Relaxed surfaces of SnLi2Ni (F-43m)

Miller indices refer to the conventional cell with roughly a = 6.0 Å. A slab's termination, or an adsorbate's site, needn't be the most stable one. Unless it was free, the lattice is the bulk crystal's, which may come from another functional.

A (111) slab (4 Li, 2 Ni and 2 Sn atoms), relaxed in RPBE with the first 4 atoms held:
8
Lattice="4.4193 0 0 -2.2097 3.8272 0 0 0 20.5946" pbc="T T F"
Sn 0 0 8.944
Li 0 2.551 9.846
Li 2.21 1.276 10.748
Ni 0 0 11.65
Li 0 2.551 7.265
Ni 2.21 1.276 8.362
Sn 0 2.551 12.454
Li 2.21 1.276 13.543

A (111) slab (4 Li, 2 Ni and 2 Sn atoms), relaxed in RPBE with the first 4 atoms held:
8
Lattice="4.4193 0 0 -2.2097 3.8272 0 0 0 20.5946" pbc="T T F"
Li 0 2.551 6.015
Ni 2.21 1.276 7.112
Sn 0 0 7.694
Li 0 2.551 8.596
Li 2.21 1.276 9.652
Ni 0 0 10.616
Sn 0 2.551 11.274
Li 2.21 1.276 12.392

A (111) slab (4 Li, 2 Ni and 2 Sn atoms), relaxed in RPBE with the first 4 atoms held:
8
Lattice="4.4193 0 0 -2.2097 3.8272 0 0 0 20.5946" pbc="T T F"
Li 2.21 1.276 5.801
Sn 0 2.551 6.891
Ni 0 0 7.694
Li 2.21 1.276 8.596
Li 0 2.551 9.607
Sn 0 0 10.672
Ni 2.21 1.276 11.076
Li 0 2.551 12.231

A (111) slab with H added as an adsorbate (1 H, 12 Li, 6 Ni and 6 Sn atoms), relaxed in RPBE with the first 12 atoms held:
25
Lattice="0 7.6545 0 -6.629 3.8272 0 0 0 20.5946" pbc="T T F"
Li -2.21 1.276 5.801
Li -4.419 5.103 5.801
Li 0 5.103 5.801
Sn -4.419 2.551 6.891
Sn 0 2.551 6.891
Sn -2.21 6.379 6.891
Ni 0 0 7.694
Ni -2.21 3.827 7.694
Ni -4.419 7.654 7.694
Li -2.21 1.276 8.596
Li -4.419 5.103 8.596
Li 0 5.103 8.596
Li 0 2.573 9.625
Li -2.191 6.368 9.625
Li -4.438 10.195 9.625
Sn 0 0.006 10.583
Sn -2.215 3.824 10.583
Sn -4.414 7.652 10.583
Ni -2.21 1.276 11.056
Ni -4.419 5.103 11.056
Ni 0 5.103 11.258
Li 0 2.811 12.33
Li -1.985 6.249 12.33
Li -4.644 10.076 12.33
H 0 5.103 12.836

A (111) slab with H added as an adsorbate (1 H, 12 Li, 6 Ni and 6 Sn atoms), relaxed in RPBE with the first 12 atoms held:
25
Lattice="0 7.6545 0 -6.629 3.8272 0 0 0 20.5946" pbc="T T F"
Li -4.419 2.551 6.015
Li 0 2.551 6.015
Li -2.21 6.379 6.015
Ni -2.21 1.276 7.112
Ni -4.419 5.103 7.112
Ni 0 5.103 7.112
Sn 0 0 7.694
Sn -2.21 3.827 7.694
Sn -4.419 7.654 7.694
Li -4.419 2.551 8.596
Li 0 2.551 8.596
Li -2.21 6.379 8.596
Li -2.13 1.236 9.742
Li -4.499 5.064 9.742
Li 0 5.247 9.746
Ni -2.235 3.834 10.626
Ni -4.394 7.661 10.626
Sn 0 2.687 11.321
Sn -2.249 6.352 11.37
Sn -4.38 10.179 11.37
Ni 0 0.06 11.527
Li -2.112 1.253 12.57
Li -4.517 5.08 12.57
Li 0 5.186 12.591
H 0 0.689 12.922
